Relaxed structures: Fm-3m LiCl(100) on P212121 BaSiO3(001)

8 cells of LiCl(100) on 4 of BaSiO3(001), with [01-1] along [110]; the film is strained by +2.2% and −3.5% in the plane and +0.8% along its normal. The learned potential PET-MAD placed the film on the substrate, for up to three pairs of terminations. DFT then relaxed up to 6 Å on each side of the interface, with the rest of the substrate held and the rest of the film rigid, and the same atoms of each slab alone.

The interface (24 Ba, 64 Cl, 64 Li, 72 O and 24 Si atoms), relaxed in r2SCAN+rVV10:
248
Lattice="4.5694 5.5765 0 -9.1388 11.153 0 0 0 50.4" pbc="T T F"
O -1.097 2.272 6.574
O -5.666 7.848 6.574
O -1.097 7.848 6.574
O -5.666 13.425 6.574
Ba 1.258 3.793 6.864
Ba -3.311 9.37 6.864
Ba 1.258 9.37 6.864
Ba -3.311 14.946 6.864
O -1.102 5.154 7.361
O 3.467 5.154 7.361
O -5.672 10.731 7.361
O -1.102 10.731 7.361
Si -0.798 1.128 7.631
Si -5.368 6.704 7.631
Si -0.798 6.704 7.631
Si -5.368 12.281 7.631
O 0.84 1.173 8.011
O -3.729 6.75 8.011
O 0.84 6.75 8.011
O -3.729 12.326 8.011
O -1.443 7.092 9.14
O 3.126 7.092 9.14
O -6.013 12.668 9.14
O -1.443 12.668 9.14
Si -3.067 7.233 9.459
Si 1.502 7.233 9.459
Si -7.636 12.809 9.459
Si -3.067 12.809 9.459
O 1.205 3.227 9.648
O -3.364 8.803 9.648
O 1.205 8.804 9.648
O -3.364 14.38 9.648
Ba -1.025 4.535 10.314
Ba 3.545 4.535 10.314
Ba -5.594 10.111 10.314
Ba -1.025 10.111 10.314
O -3.41 6.241 10.664
O 1.159 6.241 10.664
O -7.98 11.817 10.664
O -3.41 11.817 10.664
O -1.158 3.43 12.698
O -5.727 9.006 12.698
O -1.158 9.006 12.698
O -5.727 14.583 12.698
Ba 1.054 1.756 13.021
Ba -3.515 7.333 13.021
Ba 1.054 7.333 13.021
Ba -3.515 12.909 13.021
O -1.171 6.024 13.609
O 3.398 6.024 13.609
O -5.74 11.601 13.609
O -1.171 11.601 13.609
Si -1.471 4.471 13.872
Si 3.098 4.471 13.872
Si -6.04 10.048 13.872
Si -1.471 10.048 13.872
O -3.093 4.358 14.241
O 1.476 4.358 14.241
O -7.663 9.934 14.241
O -3.093 9.934 14.241
O -0.809 4.007 15.33
O -5.378 9.584 15.33
O -0.809 9.584 15.33
O -5.378 15.16 15.33
Si 0.814 3.893 15.699
Si -3.756 9.47 15.699
Si 0.814 9.47 15.699
Si -3.756 15.046 15.699
O 1.114 2.341 15.962
O -3.456 7.917 15.962
O 1.114 7.917 15.962
O -3.456 13.494 15.962
Ba -1.231 6.609 16.549
Ba 3.339 6.609 16.549
Ba -5.8 12.185 16.549
Ba -1.231 12.185 16.549
O -3.443 4.935 16.873
O 1.127 4.935 16.873
O -8.012 10.512 16.873
O -3.443 10.512 16.873
O -1.088 2.081 18.916
O -1.11 7.637 18.941
O -5.651 7.655 18.932
O -5.684 13.225 18.947
Ba 1.255 3.79 19.25
Ba -3.307 9.368 19.243
Ba 1.266 9.356 19.23
Ba -3.311 14.911 19.224
O -1.077 5.059 19.936
O 3.501 5.082 19.906
O -5.682 10.639 19.922
O -1.064 10.648 19.894
Si -0.763 1.068 20.11
Si -5.328 6.63 20.116
Si -0.775 6.622 20.13
Si -5.366 12.197 20.131
O 0.856 1.206 20.463
O -3.708 6.742 20.479
O 0.857 6.733 20.452
O -3.732 12.275 20.452
O -1.421 7.106 21.591
O 3.144 7.129 21.558
O -6.015 12.685 21.595
O -1.436 12.671 21.568
Si -3.051 7.277 21.92
Si 1.516 7.28 21.884
Si -7.652 12.804 21.945
Si -3.071 12.82 21.886
O -3.325 8.854 22.027
O 1.227 8.855 21.998
O -3.356 14.394 21.973
O 1.202 3.215 22.17
Ba 3.556 4.454 22.714
Ba -1.04 4.522 22.828
Ba -5.57 10.061 22.76
Ba -0.988 10.116 22.765
O -3.401 6.293 23.123
O 1.193 6.306 23.102
O -7.997 11.722 23.065
O -3.409 11.829 23.089
Li 1.28 7.01 24.805
Li -7.993 11.571 24.889
Li -3.472 12.252 24.872
Li -3.384 6.555 24.954
Cl 1.208 9.381 25.344
Cl -3.337 14.673 25.275
Cl -3.46 9.056 25.513
Cl -0.938 6.606 25.648
Cl -5.762 11.838 25.63
Cl 0.076 2.415 25.731
Cl 2.441 5.029 25.821
Cl -1.192 11.834 25.75
Li -5.743 8.621 26.121
Li -1.052 9.173 26.14
Li -6.726 13.874 26.165
Li 0.156 4.662 26.294
Li -0.158 2.132 28.331
Li -2.87 4.247 28.436
Li 2.58 5.098 28.434
Cl -3.172 6.676 28.439
Cl -5.927 8.859 28.419
Cl -0.887 9.428 28.437
Cl -8.704 10.957 28.435
Li -6.138 11.355 28.398
Li -1.128 11.908 28.384
Cl -0.311 4.586 28.518
Li -0.636 6.98 28.527
Cl 1.958 7.409 28.453
Li -3.422 9.166 28.461
Cl -3.636 11.645 28.465
Cl -6.46 13.789 28.473
Li -3.918 14.094 28.528
Cl 0.035 2.199 31.008
Cl -2.821 4.29 31.008
Li -0.251 4.639 31.008
Cl 2.32 4.987 31.008
Li -3.107 6.73 31.008
Cl -0.536 7.079 31.008
Li 2.034 7.427 31.008
Li -5.963 8.821 31.008
Cl -3.392 9.17 31.008
Li -0.822 9.518 31.008
Li -8.818 10.912 31.008
Cl -6.248 11.261 31.008
Li -3.678 11.61 31.008
Cl -1.108 11.958 31.008
Li -6.534 13.701 31.008
Cl -3.963 14.049 31.008
Li 0.035 2.199 33.569
Li -2.821 4.29 33.569
Cl -0.251 4.639 33.569
Li 2.32 4.987 33.569
Cl -3.107 6.73 33.569
Li -0.536 7.079 33.569
Cl 2.034 7.427 33.569
Cl -5.963 8.821 33.569
Li -3.392 9.17 33.569
Cl -0.822 9.518 33.569
Cl -8.818 10.912 33.569
Li -6.248 11.261 33.569
Cl -3.678 11.61 33.569
Li -1.108 11.958 33.569
Cl -6.534 13.701 33.569
Li -3.963 14.049 33.569
Cl 0.035 2.199 36.13
Cl -2.821 4.29 36.13
Li -0.251 4.639 36.13
Cl 2.32 4.987 36.13
Li -3.107 6.73 36.13
Cl -0.536 7.079 36.13
Li 2.034 7.427 36.13
Li -5.963 8.821 36.13
Cl -3.392 9.17 36.13
Li -0.822 9.518 36.13
Li -8.818 10.912 36.13
Cl -6.248 11.261 36.13
Li -3.678 11.61 36.13
Cl -1.108 11.958 36.13
Li -6.534 13.701 36.13
Cl -3.963 14.049 36.13
Li 0.035 2.199 38.691
Li -2.821 4.29 38.691
Cl -0.251 4.639 38.691
Li 2.32 4.987 38.691
Cl -3.107 6.73 38.691
Li -0.536 7.079 38.691
Cl 2.034 7.427 38.691
Cl -5.963 8.821 38.691
Li -3.392 9.17 38.691
Cl -0.822 9.518 38.691
Cl -8.818 10.912 38.691
Li -6.248 11.261 38.691
Cl -3.678 11.61 38.691
Li -1.108 11.958 38.691
Cl -6.534 13.701 38.691
Li -3.963 14.049 38.691
Cl 0.034 2.199 41.224
Cl -2.822 4.29 41.224
Cl 2.318 4.987 41.224
Cl -0.537 7.078 41.224
Cl -3.393 9.169 41.224
Cl -6.249 11.26 41.224
Cl -1.109 11.957 41.224
Cl -3.965 14.049 41.224
Li -0.237 4.644 41.29
Li -3.093 6.735 41.29
Li 2.048 7.432 41.29
Li -5.949 8.826 41.29
Li -0.808 9.523 41.29
Li -8.805 10.918 41.29
Li -3.664 11.615 41.29
Li -6.52 13.706 41.29
Li 0.039 2.202 43.662
Li -2.817 4.293 43.662
Li 2.324 4.991 43.662
Li -0.532 7.082 43.662
Li -3.388 9.173 43.662
Li -6.244 11.264 43.662
Li -1.103 11.961 43.662
Li -3.959 14.052 43.662
Cl -0.247 4.639 43.844
Cl -3.103 6.731 43.844
Cl 2.037 7.428 43.844
Cl -5.959 8.822 43.844
Cl -0.818 9.519 43.844
Cl -8.815 10.913 43.844
Cl -3.674 11.61 43.844
Cl -6.53 13.701 43.844

The strained slab of Fm-3m LiCl(100) alone (64 Cl and 64 Li atoms), relaxed in r2SCAN+rVV10:
128
Lattice="4.5694 5.5765 0 -9.1388 11.153 0 0 0 32" pbc="T T F"
Cl 0.031 2.205 7.009
Cl -2.823 4.297 7.007
Cl 2.311 4.996 7.006
Cl -0.544 7.088 7.006
Cl -3.398 9.179 7.006
Cl -6.252 11.266 7.007
Cl -1.112 11.965 7.006
Cl -3.972 14.058 7.005
Li -0.252 4.649 7.197
Li -3.102 6.739 7.204
Li 2.02 7.431 7.197
Li -5.96 8.827 7.199
Li -0.829 9.532 7.199
Li -8.811 10.922 7.203
Li -3.685 11.621 7.2
Li -6.54 13.71 7.201
Li 0.029 2.21 9.535
Li -2.822 4.297 9.542
Li -3.399 9.179 9.545
Li -3.97 14.057 9.54
Cl -0.256 4.648 9.626
Li 2.308 4.999 9.551
Cl -3.11 6.738 9.627
Li -0.547 7.089 9.553
Cl 2.028 7.435 9.623
Cl -5.968 8.83 9.625
Cl -0.828 9.528 9.625
Cl -8.823 10.919 9.626
Li -6.256 11.27 9.553
Cl -3.684 11.618 9.626
Li -1.119 11.966 9.552
Cl -6.539 13.709 9.626
Cl 0.029 2.207 12.158
Cl -2.827 4.298 12.158
Li -0.257 4.646 12.158
Cl 2.313 4.995 12.158
Li -3.113 6.738 12.158
Cl -0.543 7.086 12.158
Li 2.028 7.435 12.158
Li -5.969 8.829 12.158
Cl -3.398 9.177 12.158
Li -0.828 9.526 12.158
Li -8.825 10.92 12.158
Cl -6.254 11.268 12.158
Li -3.684 11.617 12.158
Cl -1.114 11.966 12.158
Li -6.54 13.708 12.158
Cl -3.97 14.057 12.158
Li 0.029 2.207 14.719
Li -2.827 4.298 14.719
Cl -0.257 4.646 14.719
Li 2.313 4.995 14.719
Cl -3.113 6.738 14.719
Li -0.543 7.086 14.719
Cl 2.028 7.435 14.719
Cl -5.969 8.829 14.719
Li -3.398 9.177 14.719
Cl -0.828 9.526 14.719
Cl -8.825 10.92 14.719
Li -6.254 11.268 14.719
Cl -3.684 11.617 14.719
Li -1.114 11.966 14.719
Cl -6.54 13.708 14.719
Li -3.97 14.057 14.719
Cl 0.029 2.207 17.28
Cl -2.827 4.298 17.28
Li -0.257 4.646 17.28
Cl 2.313 4.995 17.28
Li -3.113 6.738 17.28
Cl -0.543 7.086 17.28
Li 2.028 7.435 17.28
Li -5.969 8.829 17.28
Cl -3.398 9.177 17.28
Li -0.828 9.526 17.28
Li -8.825 10.92 17.28
Cl -6.254 11.268 17.28
Li -3.684 11.617 17.28
Cl -1.114 11.966 17.28
Li -6.54 13.708 17.28
Cl -3.97 14.057 17.28
Li 0.029 2.207 19.842
Li -2.827 4.298 19.842
Cl -0.257 4.646 19.842
Li 2.313 4.995 19.842
Cl -3.113 6.738 19.842
Li -0.543 7.086 19.842
Cl 2.028 7.435 19.842
Cl -5.969 8.829 19.842
Li -3.398 9.177 19.842
Cl -0.828 9.526 19.842
Cl -8.825 10.92 19.842
Li -6.254 11.268 19.842
Cl -3.684 11.617 19.842
Li -1.114 11.966 19.842
Cl -6.54 13.708 19.842
Li -3.97 14.057 19.842
Cl 0.027 2.206 22.375
Cl -2.829 4.297 22.375
Li -0.243 4.652 22.44
Cl 2.312 4.994 22.375
Li -3.099 6.743 22.44
Cl -0.544 7.086 22.375
Li 2.041 7.44 22.44
Li -5.955 8.834 22.44
Cl -3.4 9.177 22.375
Li -0.815 9.531 22.44
Li -8.811 10.925 22.44
Cl -6.255 11.268 22.375
Li -3.67 11.622 22.44
Cl -1.115 11.965 22.375
Li -6.526 13.713 22.44
Cl -3.971 14.056 22.375
Li 0.033 2.21 24.812
Li -2.823 4.301 24.812
Li 2.317 4.998 24.812
Li -0.538 7.089 24.812
Li -3.394 9.181 24.812
Li -6.25 11.272 24.812
Li -1.109 11.969 24.812
Li -3.965 14.06 24.812
Cl -0.254 4.647 24.995
Cl -3.11 6.738 24.995
Cl 2.031 7.435 24.995
Cl -5.965 8.829 24.995
Cl -0.825 9.526 24.995
Cl -8.821 10.921 24.995
Cl -3.681 11.618 24.995
Cl -6.537 13.709 24.995
